Relaxed crystal structures

Rb3TaTe4 (I-43m), relaxed in r2SCAN+rVV10:
{"group": "I-43m", "cell": {"a": 8.733}, "sites": [["Rb", "6b", 0, 0.5, 0.5], ["Ta", "2a", 0, 0, 0], ["Te", "8c", 0.1736, 0.1736, 0.1736]]}

RbTlTe (F-43m), relaxed in r2SCAN+rVV10:
{"group": "F-43m", "cell": {"a": 8.166}, "sites": [["Rb", "4c", 0.25, 0.25, 0.25], ["Tl", "4d", 0.75, 0.75, 0.75], ["Te", "4a", 0, 0, 0]]}

RbTlTe (Pnma), relaxed in r2SCAN+rVV10:
{"group": "Pnma", "cell": {"a": 8.229, "b": 5.083, "c": 11.227}, "sites": [["Rb", "4c", 0.0259, 0.25, 0.6886], ["Tl", "4c", 0.1654, 0.25, 0.0758], ["Te", "4c", 0.7789, 0.25, 0.0999]]}

Rb2HgTe (Fm-3m), relaxed in r2SCAN+rVV10:
{"group": "Fm-3m", "cell": {"a": 8.505}, "sites": [["Rb", "8c", 0.25, 0.25, 0.25], ["Hg", "4b", 0.5, 0.5, 0.5], ["Te", "4a", 0, 0, 0]]}

RbTlTe (P213), relaxed in r2SCAN+rVV10:
{"group": "P2_13", "cell": {"a": 8.004}, "sites": [["Rb", "4a", 0.3169, 0.3169, 0.3169], ["Tl", "4a", 0.7329, 0.7329, 0.7329], ["Te", "4a", 0.0603, 0.0603, 0.0603]]}

RbTlTe (P31m), relaxed in r2SCAN+rVV10:
{"group": "P31m", "cell": {"a": 8.504, "c": 5.574}, "sites": [["Rb", "3c", 0.5821, 0, 0.51], ["Tl", "3c", 0.2491, 0, -0.0622], ["Te", "1a", 0, 0, 0.3775], ["Te", "2b", "1/3", "2/3", 0.0306]]}

RbTlTe (P21/m), relaxed in r2SCAN+rVV10:
{"group": "P2_1/m", "cell": {"a": 5.594, "b": 4.782, "c": 9.073, "beta": 99.43}, "sites": [["Rb", "2e", 0.7808, 0.25, 0.6543], ["Tl", "2e", 0.2223, 0.25, 0.9853], ["Te", "2e", 0.6755, 0.25, 0.2459]]}
